Relaxed crystal structures

Er2(C2O4)(HPO3)2·4H2O (P-1), relaxed in r2SCAN:
{"group": "P-1", "cell": {"a": 6.398, "b": 6.801, "c": 7.494, "alpha": 110.72, "beta": 94.69, "gamma": 90.97}, "sites": [["Er", "2i", 0.1237, 0.2213, 0.4341], ["H", "2i", 0.1653, 0.516, 0.8172], ["H", "2i", 0.2757, 0.3203, 0.8523], ["H", "2i", 0.3908, 0.7094, 0.2957], ["H", "2i", 0.5478, 0.1529, 0.932], ["H", "2i", 0.5435, 0.7625, 0.872], ["C", "2i", 0.0648, 0.9075, 0.001], ["P", "2i", 0.3325, 0.7468, 0.4795], ["O", "2i", 0.0593, 0.7551, 0.8449], ["O", "2i", 0.1653, 0.9231, 0.1557], ["O", "2i", 0.1798, 0.567, 0.4702], ["O", "2i", 0.1987, 0.9425, 0.5372], ["O", "2i", 0.1998, 0.3685, 0.7572], ["O", "2i", 0.4238, 0.2126, 0.9926], ["O", "2i", 0.4676, 0.2292, 0.3897]]}

Er4VHO3(C2O4)2(HPO3)3·8H2O (P1), relaxed in r2SCAN:
{"group": "P1", "cell": {"a": 12.907, "b": 6.853, "c": 7.496, "alpha": 111, "beta": 94.62, "gamma": 90.9}, "sites": [["V", "1a", 0.1688, 0.7481, 0.4867], ["P", "1a", 0.6658, 0.7447, 0.4791], ["P", "1a", 0.3347, 0.2536, 0.5228], ["P", "1a", 0.8314, 0.254, 0.5213], ["Er", "1a", 0.0579, 0.2168, 0.4337], ["Er", "1a", 0.5614, 0.2202, 0.4347], ["Er", "1a", 0.4425, 0.7775, 0.5666], ["Er", "1a", 0.9342, 0.7787, 0.5642], ["H", "1a", 0.0839, 0.5223, 0.8179], ["H", "1a", 0.5827, 0.5149, 0.8188], ["H", "1a", 0.4292, 0.4889, 0.1811], ["H", "1a", 0.9146, 0.4817, 0.1819], ["H", "1a", 0.1388, 0.3271, 0.8509], ["H", "1a", 0.6365, 0.3192, 0.8528], ["H", "1a", 0.3728, 0.6859, 0.1525], ["H", "1a", 0.8608, 0.6765, 0.1456], ["H", "1a", 0.2102, 0.6974, 0.2774], ["H", "1a", 0.6932, 0.7024, 0.2934], ["H", "1a", 0.3101, 0.2988, 0.7108], ["H", "1a", 0.8026, 0.2901, 0.7052], ["H", "1a", 0.2763, 0.1536, 0.9328], ["H", "1a", 0.7726, 0.1522, 0.9317], ["H", "1a", 0.2365, 0.8503, 0.0839], ["H", "1a", 0.7264, 0.8457, 0.0694], ["H", "1a", 0.2834, 0.7722, 0.8878], ["H", "1a", 0.7707, 0.7603, 0.8721], ["H", "1a", 0.2282, 0.2418, 0.1255], ["H", "1a", 0.7265, 0.2352, 0.1276], ["C", "1a", 0.0324, 0.9103, -0.0026], ["C", "1a", 0.5347, 0.9075, 0.0021], ["C", "1a", 0.4732, 0.0943, 0.9988], ["C", "1a", 0.9647, 0.0907, 0.9977], ["O", "1a", 0.0321, 0.7609, 0.839], ["O", "1a", 0.5304, 0.7535, 0.8467], ["O", "1a", 0.4769, 0.247, 0.1551], ["O", "1a", 0.9655, 0.2407, 0.1551], ["O", "1a", 0.0816, 0.9256, 0.1522], ["O", "1a", 0.5845, 0.9237, 0.1569], ["O", "1a", 0.4249, 0.0803, 0.8436], ["O", "1a", 0.9138, 0.0736, 0.8435], ["O", "1a", 0.0842, 0.5511, 0.4584], ["O", "1a", 0.591, 0.5679, 0.476], ["O", "1a", 0.41, 0.4288, 0.5223], ["O", "1a", 0.9074, 0.433, 0.5326], ["O", "1a", 0.0913, 0.9554, 0.5459], ["O", "1a", 0.6003, 0.9406, 0.5365], ["O", "1a", 0.4007, 0.0578, 0.4659], ["O", "1a", 0.897, 0.0579, 0.4614], ["O", "1a", 0.0997, 0.375, 0.7576], ["O", "1a", 0.5997, 0.3681, 0.7579], ["O", "1a", 0.4159, 0.6376, 0.2416], ["O", "1a", 0.8988, 0.6295, 0.2409], ["O", "1a", 0.214, 0.2144, 0.9893], ["O", "1a", 0.7108, 0.2111, 0.9921], ["O", "1a", 0.3003, 0.8059, 0.0246], ["O", "1a", 0.7875, 0.785, 0.0074], ["O", "1a", 0.2326, 0.2271, 0.399], ["O", "1a", 0.7323, 0.2317, 0.3911], ["O", "1a", 0.2762, 0.7688, 0.6333], ["O", "1a", 0.7658, 0.7707, 0.6084]]}

Er4ReHO3(C2O4)2(HPO3)3·8H2O (P1), relaxed in r2SCAN:
{"group": "P1", "cell": {"a": 13.099, "b": 6.824, "c": 7.438, "alpha": 110.57, "beta": 94.16, "gamma": 89.83}, "sites": [["Re", "1a", 0.1711, 0.7217, 0.5035], ["P", "1a", 0.6655, 0.7467, 0.476], ["P", "1a", 0.3365, 0.2681, 0.5261], ["P", "1a", 0.83, 0.2496, 0.5192], ["Er", "1a", 0.0552, 0.198, 0.4244], ["Er", "1a", 0.5626, 0.2295, 0.4361], ["Er", "1a", 0.4471, 0.7917, 0.5681], ["Er", "1a", 0.9297, 0.7671, 0.5526], ["H", "1a", 0.0816, 0.508, 0.8072], ["H", "1a", 0.5832, 0.5206, 0.822], ["H", "1a", 0.4338, 0.5049, 0.1837], ["H", "1a", 0.9072, 0.4679, 0.1739], ["H", "1a", 0.1369, 0.3128, 0.8405], ["H", "1a", 0.6372, 0.3213, 0.8527], ["H", "1a", 0.375, 0.7033, 0.1577], ["H", "1a", 0.8524, 0.6613, 0.1331], ["H", "1a", 0.2282, 0.6254, 0.3048], ["H", "1a", 0.6918, 0.7033, 0.2882], ["H", "1a", 0.3136, 0.3106, 0.7162], ["H", "1a", 0.8013, 0.282, 0.7041], ["H", "1a", 0.282, 0.1669, 0.937], ["H", "1a", 0.7722, 0.1467, 0.9276], ["H", "1a", 0.2304, 0.8444, 0.0874], ["H", "1a", 0.721, 0.8371, 0.0594], ["H", "1a", 0.2875, 0.7852, 0.9007], ["H", "1a", 0.7665, 0.7518, 0.8611], ["H", "1a", 0.2286, 0.2465, 0.1263], ["H", "1a", 0.7264, 0.2331, 0.1252], ["C", "1a", 0.0343, 0.8981, 0.9866], ["C", "1a", 0.5369, 0.9176, 0.0043], ["C", "1a", 0.4771, 0.1081, 1.0011], ["C", "1a", 0.9588, 0.07, 0.9914], ["O", "1a", 0.036, 0.7499, 0.8275], ["O", "1a", 0.5313, 0.7623, 0.8499], ["O", "1a", 0.4811, 0.2612, 0.1571], ["O", "1a", 0.9552, 0.216, 0.1502], ["O", "1a", 0.0877, 0.919, 0.1391], ["O", "1a", 0.5868, 0.9325, 0.1581], ["O", "1a", 0.4295, 0.0964, 0.8464], ["O", "1a", 0.9069, 0.0509, 0.8382], ["O", "1a", 0.0723, 0.525, 0.4156], ["O", "1a", 0.5909, 0.5743, 0.4761], ["O", "1a", 0.4087, 0.4444, 0.5243], ["O", "1a", 0.9059, 0.4258, 0.533], ["O", "1a", 0.0819, 0.9405, 0.5436], ["O", "1a", 0.6017, 0.9469, 0.5365], ["O", "1a", 0.4041, 0.0726, 0.4658], ["O", "1a", 0.894, 0.0494, 0.4546], ["O", "1a", 0.0939, 0.3579, 0.7491], ["O", "1a", 0.5991, 0.3725, 0.7599], ["O", "1a", 0.4217, 0.6549, 0.2434], ["O", "1a", 0.8918, 0.6167, 0.2295], ["O", "1a", 0.2183, 0.2231, 0.9897], ["O", "1a", 0.7109, 0.2074, 0.9888], ["O", "1a", 0.2972, 0.8106, 0.0374], ["O", "1a", 0.7798, 0.7666, -0.0044], ["O", "1a", 0.2342, 0.2473, 0.4088], ["O", "1a", 0.7324, 0.2363, 0.3922], ["O", "1a", 0.2861, 0.8039, 0.6489], ["O", "1a", 0.7636, 0.7654, 0.6024]]}

Er4Cu(C2O4)2(HPO3)4(OH)·7H2O (P1), relaxed in r2SCAN:
{"group": "P1", "cell": {"a": 12.875, "b": 6.819, "c": 7.588, "alpha": 111.32, "beta": 95.35, "gamma": 91.03}, "sites": [["Cu", "1a", 0.1732, 0.2838, 0.9124], ["P", "1a", 0.1659, 0.7468, 0.4775], ["P", "1a", 0.666, 0.7466, 0.4808], ["P", "1a", 0.3386, 0.2535, 0.5323], ["P", "1a", 0.8336, 0.2579, 0.5216], ["Er", "1a", 0.0598, 0.2258, 0.4419], ["Er", "1a", 0.5637, 0.22, 0.4324], ["Er", "1a", 0.441, 0.7799, 0.5687], ["Er", "1a", 0.9376, 0.7841, 0.5672], ["H", "1a", 0.0717, 0.5122, 0.8041], ["H", "1a", 0.5828, 0.5131, 0.8161], ["H", "1a", 0.4234, 0.4827, 0.1818], ["H", "1a", 0.9147, 0.4835, 0.1885], ["H", "1a", 0.6379, 0.316, 0.8467], ["H", "1a", 0.368, 0.6766, 0.1497], ["H", "1a", 0.8629, 0.679, 0.1497], ["H", "1a", 0.194, 0.7107, 0.2956], ["H", "1a", 0.6917, 0.7008, 0.2961], ["H", "1a", 0.3175, 0.2927, 0.7192], ["H", "1a", 0.8057, 0.2991, 0.7041], ["H", "1a", 0.2728, 0.0446, 1.023], ["H", "1a", 0.7728, 0.1505, 0.9279], ["H", "1a", 0.2098, 0.7739, 0.0277], ["H", "1a", 0.731, 0.8529, 0.0685], ["H", "1a", 0.2647, 0.7334, 0.8449], ["H", "1a", 0.7727, 0.7618, 0.8724], ["H", "1a", 0.2461, 0.2277, 0.2041], ["H", "1a", 0.7269, 0.2364, 0.1206], ["C", "1a", 0.0327, 0.9156, -0.0002], ["C", "1a", 0.532, 0.9025, 0.0029], ["C", "1a", 0.4816, 0.1003, 0.9954], ["C", "1a", 0.9633, 0.0953, 1.0028], ["O", "1a", 0.0328, 0.7683, 0.8406], ["O", "1a", 0.5234, 0.7463, 0.8485], ["O", "1a", 0.4897, 0.2564, 0.1501], ["O", "1a", 0.9624, 0.2426, 0.1611], ["O", "1a", 0.0839, 0.9282, 0.152], ["O", "1a", 0.5772, 0.9122, 0.1587], ["O", "1a", 0.4373, 0.0886, 0.8388], ["O", "1a", 0.9123, 0.0781, 0.849], ["O", "1a", 0.0909, 0.5653, 0.4658], ["O", "1a", 0.5902, 0.5706, 0.4798], ["O", "1a", 0.4115, 0.4306, 0.5279], ["O", "1a", 0.9082, 0.4385, 0.5289], ["O", "1a", 0.0989, 0.941, 0.5356], ["O", "1a", 0.6001, 0.9426, 0.5359], ["O", "1a", 0.4021, 0.0553, 0.4624], ["O", "1a", 0.9002, 0.0625, 0.4673], ["O", "1a", 0.0915, 0.3669, 0.7507], ["O", "1a", 0.6054, 0.37, 0.7524], ["O", "1a", 0.3998, 0.6257, 0.2449], ["O", "1a", 0.8993, 0.6327, 0.246], ["O", "1a", 0.2607, 0.1967, 1.0706], ["O", "1a", 0.7088, 0.1981, 0.9848], ["O", "1a", 0.278, 0.7791, -0.0167], ["O", "1a", 0.7891, 0.7816, 0.0055], ["O", "1a", 0.2334, 0.2311, 0.4154], ["O", "1a", 0.7334, 0.2276, 0.3897], ["O", "1a", 0.2672, 0.7728, 0.6065], ["O", "1a", 0.7671, 0.7744, 0.6087]]}

TlEr3(C2O4)2(HPO3)4·8H2O (P1), relaxed in r2SCAN:
{"group": "P1", "cell": {"a": 12.828, "b": 6.812, "c": 7.469, "alpha": 110.6, "beta": 94.52, "gamma": 91.34}, "sites": [["Tl", "1a", 0.0669, 0.2173, 0.4322], ["Er", "1a", 0.5628, 0.2219, 0.4333], ["Er", "1a", 0.438, 0.7768, 0.5641], ["Er", "1a", 0.9377, 0.7844, 0.5705], ["P", "1a", 0.1667, 0.7411, 0.4812], ["P", "1a", 0.6655, 0.7523, 0.4784], ["P", "1a", 0.3337, 0.252, 0.5139], ["P", "1a", 0.8338, 0.2591, 0.5262], ["H", "1a", 0.0786, 0.5141, 0.8098], ["H", "1a", 0.5828, 0.5156, 0.8173], ["H", "1a", 0.4175, 0.4817, 0.1807], ["H", "1a", 0.9171, 0.4918, 0.1871], ["H", "1a", 0.136, 0.3178, 0.8441], ["H", "1a", 0.6386, 0.3222, 0.8534], ["H", "1a", 0.3629, 0.6773, 0.1455], ["H", "1a", 0.8618, 0.6837, 0.1488], ["H", "1a", 0.1952, 0.704, 0.2964], ["H", "1a", 0.6942, 0.7157, 0.294], ["H", "1a", 0.2982, 0.2867, 0.6937], ["H", "1a", 0.8033, 0.2826, 0.7071], ["H", "1a", 0.2752, 0.1554, 0.9234], ["H", "1a", 0.7744, 0.1534, 0.9341], ["H", "1a", 0.2302, 0.8506, 0.0693], ["H", "1a", 0.7244, 0.8469, 0.0667], ["H", "1a", 0.2734, 0.7625, 0.8706], ["H", "1a", 0.7709, 0.7652, 0.8709], ["H", "1a", 0.2283, 0.2437, 0.1184], ["H", "1a", 0.7289, 0.2362, 0.1306], ["C", "1a", 0.0352, 0.909, 0.0054], ["C", "1a", 0.5313, 0.9082, -0.0008], ["C", "1a", 0.4669, 0.0924, 0.9966], ["C", "1a", 0.9683, 0.0926, 1.007], ["O", "1a", 0.0323, 0.7607, 0.8467], ["O", "1a", 0.5285, 0.7553, 0.8434], ["O", "1a", 0.4703, 0.2448, 0.1529], ["O", "1a", 0.9697, 0.2467, 0.1613], ["O", "1a", 0.0873, 0.9183, 0.1567], ["O", "1a", 0.5815, 0.9249, 0.1543], ["O", "1a", 0.4165, 0.076, 0.8416], ["O", "1a", 0.9169, 0.0738, 0.8524], ["O", "1a", 0.086, 0.5676, 0.4731], ["O", "1a", 0.5921, 0.5681, 0.4701], ["O", "1a", 0.4126, 0.4311, 0.5312], ["O", "1a", 0.9012, 0.4518, 0.5432], ["O", "1a", 0.1026, 0.9391, 0.5445], ["O", "1a", 0.5956, 0.9424, 0.5343], ["O", "1a", 0.3982, 0.055, 0.4589], ["O", "1a", 0.9055, 0.07, 0.4687], ["O", "1a", 0.086, 0.3616, 0.7597], ["O", "1a", 0.5998, 0.3686, 0.7579], ["O", "1a", 0.3997, 0.6283, 0.2412], ["O", "1a", 0.9014, 0.6394, 0.2449], ["O", "1a", 0.2127, 0.2146, 0.9816], ["O", "1a", 0.7131, 0.2151, 0.9954], ["O", "1a", 0.2904, 0.7863, 0.0061], ["O", "1a", 0.7854, 0.7836, 0.0057], ["O", "1a", 0.238, 0.2349, 0.3739], ["O", "1a", 0.7341, 0.2216, 0.3911], ["O", "1a", 0.2668, 0.7583, 0.6094], ["O", "1a", 0.765, 0.7872, 0.6111]]}

Er4Cu(PO3)(C2O4)2(HPO3)3·8H2O (P1), relaxed in r2SCAN:
{"group": "P1", "cell": {"a": 12.708, "b": 6.787, "c": 7.552, "alpha": 110.93, "beta": 94.21, "gamma": 91.2}, "sites": [["Cu", "1a", 0.2431, 0.6664, 0.2061], ["Er", "1a", 0.0602, 0.2151, 0.4266], ["Er", "1a", 0.5624, 0.2232, 0.4428], ["Er", "1a", 0.4294, 0.7827, 0.5773], ["Er", "1a", 0.9441, 0.7744, 0.5593], ["P", "1a", 0.1739, 0.74, 0.4695], ["P", "1a", 0.6664, 0.7525, 0.4952], ["P", "1a", 0.3286, 0.2455, 0.5024], ["P", "1a", 0.8313, 0.2426, 0.5086], ["H", "1a", 0.075, 0.5132, 0.8081], ["H", "1a", 0.5823, 0.5181, 0.8238], ["H", "1a", 0.4488, 0.4931, 0.1989], ["H", "1a", 0.9193, 0.4805, 0.1791], ["H", "1a", 0.132, 0.3227, 0.8459], ["H", "1a", 0.6375, 0.3192, 0.854], ["H", "1a", 0.4695, 0.7244, 0.1985], ["H", "1a", 0.8623, 0.677, 0.1487], ["H", "1a", 0.693, 0.7111, 0.3095], ["H", "1a", 0.29, 0.2861, 0.6791], ["H", "1a", 0.7999, 0.2802, 0.6902], ["H", "1a", 0.2987, 0.254, 0.9643], ["H", "1a", 0.7746, 0.1546, 0.9213], ["H", "1a", 0.2447, 0.9415, 0.0859], ["H", "1a", 0.7447, 0.8954, 0.0777], ["H", "1a", 0.259, 0.7848, 0.8807], ["H", "1a", 0.7751, 0.7758, 0.8736], ["H", "1a", 0.2394, 0.2808, 0.1453], ["H", "1a", 0.731, 0.2514, 0.1188], ["C", "1a", 0.0226, 0.8977, -0.0025], ["C", "1a", 0.5213, 0.9042, 0.0049], ["C", "1a", 0.4758, 0.1085, 1.0026], ["C", "1a", 0.9695, 0.0946, 0.9912], ["O", "1a", 0.0169, 0.7422, 0.8433], ["O", "1a", 0.5137, 0.7505, 0.8507], ["O", "1a", 0.4898, 0.2621, 0.1585], ["O", "1a", 0.9765, 0.2494, 0.1464], ["O", "1a", 0.0669, 0.9089, 0.1534], ["O", "1a", 0.5589, 0.9041, 0.1631], ["O", "1a", 0.4257, 0.1048, 0.8533], ["O", "1a", 0.9233, 0.0855, 0.8369], ["O", "1a", 0.0912, 0.566, 0.4767], ["O", "1a", 0.5924, 0.5715, 0.4942], ["O", "1a", 0.4046, 0.4286, 0.5147], ["O", "1a", 0.9062, 0.4247, 0.5174], ["O", "1a", 0.1007, 0.9384, 0.5311], ["O", "1a", 0.5969, 0.9462, 0.5483], ["O", "1a", 0.3996, 0.0558, 0.462], ["O", "1a", 0.8993, 0.0484, 0.452], ["O", "1a", 0.0979, 0.3679, 0.7485], ["O", "1a", 0.6003, 0.3715, 0.762], ["O", "1a", 0.4244, 0.6397, 0.2465], ["O", "1a", 0.8912, 0.6196, 0.2428], ["O", "1a", 0.2379, 0.3168, 0.0305], ["O", "1a", 0.71, 0.1972, 0.9831], ["O", "1a", 0.2795, 0.8148, 0.0171], ["O", "1a", 0.7881, 0.7855, 0.0053], ["O", "1a", 0.2338, 0.2097, 0.3574], ["O", "1a", 0.7309, 0.212, 0.3763], ["O", "1a", 0.262, 0.7808, 0.6393], ["O", "1a", 0.7684, 0.7837, 0.6209]]}

Er4Cu(C2O4)2(HPO3)4(OH)·7H2O (P1), relaxed in r2SCANh:
{"group": "P1", "cell": {"a": 12.824, "b": 6.81, "c": 9.504, "alpha": 107.75, "beta": 52.99, "gamma": 90.91}, "sites": [["Cu", "1a", 0.8574, 0.7653, 0.8222], ["Er", "1a", 0.8442, 0.214, 0.4289], ["Er", "1a", 0.3452, 0.2183, 0.4318], ["Er", "1a", 0.1614, 0.7786, 0.5623], ["Er", "1a", 0.6512, 0.7786, 0.5713], ["P", "1a", 0.9306, 0.7344, 0.4569], ["P", "1a", 0.4273, 0.7451, 0.479], ["P", "1a", 0.0739, 0.2542, 0.5217], ["P", "1a", 0.5704, 0.2544, 0.5269], ["H", "1a", 0.6765, 0.5125, 0.8113], ["H", "1a", 0.1781, 0.5171, 0.812], ["H", "1a", 0.818, 0.49, 0.1943], ["H", "1a", 0.3272, 0.4832, 0.1829], ["H", "1a", 0.7147, 0.32, 0.8451], ["H", "1a", 0.2122, 0.3207, 0.8472], ["H", "1a", 0.7747, 0.7006, 0.1704], ["H", "1a", 0.2902, 0.6798, 0.1497], ["H", "1a", 0.0474, 0.6895, 0.2733], ["H", "1a", 0.5466, 0.7049, 0.2979], ["H", "1a", 0.9565, 0.2992, 0.7059], ["H", "1a", 0.4509, 0.2996, 0.7091], ["H", "1a", 0.8084, 0.1854, 0.9452], ["H", "1a", 0.3059, 0.1574, 0.9351], ["H", "1a", 0.6833, 0.8956, 0.1454], ["H", "1a", 0.1948, 0.8515, 0.069], ["H", "1a", 0.3351, 0.7643, 0.8753], ["H", "1a", 0.6633, 0.2494, 0.1288], ["H", "1a", 0.1645, 0.2387, 0.1275], ["C", "1a", 0.5302, 0.9058, 1.003], ["C", "1a", 0.0364, 0.9074, -0.0038], ["C", "1a", 0.9676, 0.0892, -0.0017], ["C", "1a", 0.4683, 0.0934, 1.0014], ["O", "1a", 0.6089, 0.7565, 0.8456], ["O", "1a", 0.1152, 0.7591, 0.8393], ["O", "1a", 0.8884, 0.2366, 0.1552], ["O", "1a", 0.3935, 0.2453, 0.1571], ["O", "1a", 0.4965, 0.9173, 0.1584], ["O", "1a", 0.0094, 0.923, 0.1492], ["O", "1a", 0.9953, 0.075, 0.8447], ["O", "1a", 0.4951, 0.0798, 0.849], ["O", "1a", 0.8557, 0.5583, 0.4647], ["O", "1a", 0.3555, 0.5657, 0.4699], ["O", "1a", 0.1475, 0.4325, 0.5248], ["O", "1a", 0.6435, 0.4323, 0.5318], ["O", "1a", 0.8353, 0.9332, 0.5226], ["O", "1a", 0.3321, 0.9403, 0.5346], ["O", "1a", 0.1686, 0.0591, 0.4666], ["O", "1a", 0.6636, 0.0601, 0.4747], ["O", "1a", 0.7245, 0.3652, 0.7503], ["O", "1a", 0.223, 0.3685, 0.753], ["O", "1a", 0.772, 0.6373, 0.2597], ["O", "1a", 0.2785, 0.6298, 0.2435], ["O", "1a", 0.7168, 0.2224, 0.9948], ["O", "1a", 0.2146, 0.2179, 0.9952], ["O", "1a", 0.7692, 0.8011, 0.0659], ["O", "1a", 0.2861, 0.7907, 0.0085], ["O", "1a", 0.035, 0.2249, 0.3959], ["O", "1a", 0.5355, 0.2232, 0.396], ["O", "1a", 0.9762, 0.7617, 0.577], ["O", "1a", 0.46, 0.7728, 0.6116]]}

Er4Cu(C2O4)2(HPO3)4(OH)·7H2O (P1), relaxed in r2SCANh:
{"group": "P1", "cell": {"a": 12.828, "b": 9.282, "c": 9.499, "alpha": 78.92, "beta": 53.03, "gamma": 47.17}, "sites": [["Cu", "1a", 0.4742, 0.767, 0.8225], ["Er", "1a", 0.2381, 0.2165, 0.4271], ["Er", "1a", 0.7342, 0.2161, 0.4342], ["Er", "1a", 0.7727, 0.7775, 0.5615], ["Er", "1a", 0.2608, 0.7797, 0.5724], ["P", "1a", 0.5625, 0.7352, 0.457], ["P", "1a", 0.0554, 0.7436, 0.4783], ["P", "1a", 0.4455, 0.2519, 0.5241], ["P", "1a", 0.9432, 0.2575, 0.5258], ["H", "1a", 0.4181, 0.5159, 0.8163], ["H", "1a", 0.9219, 0.5139, 0.8079], ["H", "1a", 0.5712, 0.4902, 0.1954], ["H", "1a", 0.0862, 0.4837, 0.1814], ["H", "1a", 0.5548, 0.3195, 0.8475], ["H", "1a", 0.0518, 0.3201, 0.8452], ["H", "1a", 0.4232, 0.7015, 0.1714], ["H", "1a", 0.9504, 0.6797, 0.1489], ["H", "1a", 0.7022, 0.6892, 0.2733], ["H", "1a", 0.1945, 0.7034, 0.2971], ["H", "1a", 0.3086, 0.2886, 0.705], ["H", "1a", 0.7988, 0.3112, 0.7113], ["H", "1a", 0.2105, 0.1859, 0.9518], ["H", "1a", 0.7313, 0.1557, 0.9302], ["H", "1a", 0.2361, 0.8873, 0.1425], ["H", "1a", 0.7691, 0.8549, 0.0683], ["H", "1a", 0.9546, 0.7619, 0.8737], ["H", "1a", 0.0381, 0.2421, 0.1357], ["H", "1a", 0.5454, 0.2454, 0.1219], ["C", "1a", 0.0769, 0.9077, 0.0037], ["C", "1a", 0.5827, 0.9064, 0.9957], ["C", "1a", 0.4253, 0.0912, 0.9958], ["C", "1a", 0.9181, 0.091, 0.0044], ["O", "1a", 0.2313, 0.7604, 0.8458], ["O", "1a", 0.735, 0.7565, 0.8394], ["O", "1a", 0.2738, 0.2422, 0.1514], ["O", "1a", 0.7655, 0.239, 0.1614], ["O", "1a", 0.0389, 0.9204, 0.1585], ["O", "1a", 0.5468, 0.9215, 0.1495], ["O", "1a", 0.4593, 0.0761, 0.8428], ["O", "1a", 0.9527, 0.0773, 0.8512], ["O", "1a", 0.5745, 0.56, 0.466], ["O", "1a", 0.0735, 0.5641, 0.469], ["O", "1a", 0.9329, 0.4325, 0.5208], ["O", "1a", 0.4249, 0.4325, 0.5365], ["O", "1a", 0.368, 0.9347, 0.5226], ["O", "1a", 0.8625, 0.9386, 0.5342], ["O", "1a", 0.6393, 0.0565, 0.4662], ["O", "1a", 0.132, 0.0633, 0.4765], ["O", "1a", 0.5388, 0.3679, 0.755], ["O", "1a", 0.0417, 0.3656, 0.7491], ["O", "1a", 0.4508, 0.6372, 0.2609], ["O", "1a", 0.9656, 0.6313, 0.2419], ["O", "1a", 0.0942, 0.2357, 1.0064], ["O", "1a", 0.6138, 0.2069, 0.9873], ["O", "1a", 0.3659, 0.8067, 0.067], ["O", "1a", 0.894, 0.7849, 0.0063], ["O", "1a", 0.4229, 0.2255, 0.395], ["O", "1a", 0.921, 0.2242, 0.3993], ["O", "1a", 0.5954, 0.7615, 0.5768], ["O", "1a", 0.0746, 0.7716, 0.6104]]}

Er4Cu(C2O4)2(HPO3)4(OH)·7H2O (P1), relaxed in r2SCAN:
{"group": "P1", "cell": {"a": 12.862, "b": 9.31, "c": 9.512, "alpha": 78.84, "beta": 52.99, "gamma": 47.13}, "sites": [["Cu", "1a", 0.4746, 0.767, 0.8219], ["Er", "1a", 0.2382, 0.2168, 0.4277], ["Er", "1a", 0.7342, 0.2164, 0.4349], ["Er", "1a", 0.7729, 0.7771, 0.5609], ["Er", "1a", 0.2605, 0.7794, 0.572], ["P", "1a", 0.5625, 0.7349, 0.4569], ["P", "1a", 0.0552, 0.7434, 0.4788], ["P", "1a", 0.4456, 0.252, 0.524], ["P", "1a", 0.9433, 0.2577, 0.5256], ["H", "1a", 0.418, 0.5165, 0.8168], ["H", "1a", 0.9217, 0.5145, 0.8084], ["H", "1a", 0.571, 0.4898, 0.1954], ["H", "1a", 0.0867, 0.4832, 0.181], ["H", "1a", 0.5547, 0.3197, 0.8485], ["H", "1a", 0.052, 0.3205, 0.8459], ["H", "1a", 0.4229, 0.7014, 0.1705], ["H", "1a", 0.9505, 0.6792, 0.1482], ["H", "1a", 0.7021, 0.6892, 0.273], ["H", "1a", 0.1943, 0.7035, 0.2975], ["H", "1a", 0.3088, 0.2882, 0.7048], ["H", "1a", 0.7987, 0.3115, 0.7112], ["H", "1a", 0.212, 0.1839, 0.951], ["H", "1a", 0.7311, 0.1572, 0.9309], ["H", "1a", 0.2366, 0.8843, 0.1407], ["H", "1a", 0.7691, 0.8537, 0.0679], ["H", "1a", 0.955, 0.7613, 0.8735], ["H", "1a", 0.0383, 0.2423, 0.1354], ["H", "1a", 0.5455, 0.2447, 0.1223], ["C", "1a", 0.0769, 0.9081, 0.0039], ["C", "1a", 0.5828, 0.9069, 0.9957], ["C", "1a", 0.4255, 0.091, 0.9959], ["C", "1a", 0.918, 0.0909, 0.0046], ["O", "1a", 0.2315, 0.7601, 0.8457], ["O", "1a", 0.7354, 0.7562, 0.8392], ["O", "1a", 0.2737, 0.2428, 0.1518], ["O", "1a", 0.7651, 0.2396, 0.1619], ["O", "1a", 0.0394, 0.9211, 0.1588], ["O", "1a", 0.5472, 0.9221, 0.1497], ["O", "1a", 0.4588, 0.0754, 0.843], ["O", "1a", 0.952, 0.077, 0.8514], ["O", "1a", 0.5747, 0.5597, 0.4658], ["O", "1a", 0.0737, 0.5639, 0.4691], ["O", "1a", 0.933, 0.4326, 0.5206], ["O", "1a", 0.4244, 0.4329, 0.5369], ["O", "1a", 0.3679, 0.9347, 0.5229], ["O", "1a", 0.8622, 0.9386, 0.5347], ["O", "1a", 0.6396, 0.0567, 0.4658], ["O", "1a", 0.1322, 0.0633, 0.4761], ["O", "1a", 0.5386, 0.3679, 0.7556], ["O", "1a", 0.0416, 0.3656, 0.7496], ["O", "1a", 0.4504, 0.6371, 0.2608], ["O", "1a", 0.9662, 0.6314, 0.2413], ["O", "1a", 0.0946, 0.2361, 0.0058], ["O", "1a", 0.614, 0.2073, 0.9873], ["O", "1a", 0.3654, 0.8075, 0.0668], ["O", "1a", 0.894, 0.7837, 0.0065], ["O", "1a", 0.4231, 0.2259, 0.3945], ["O", "1a", 0.921, 0.2247, 0.3989], ["O", "1a", 0.5959, 0.7609, 0.5763], ["O", "1a", 0.0742, 0.7713, 0.6112]]}
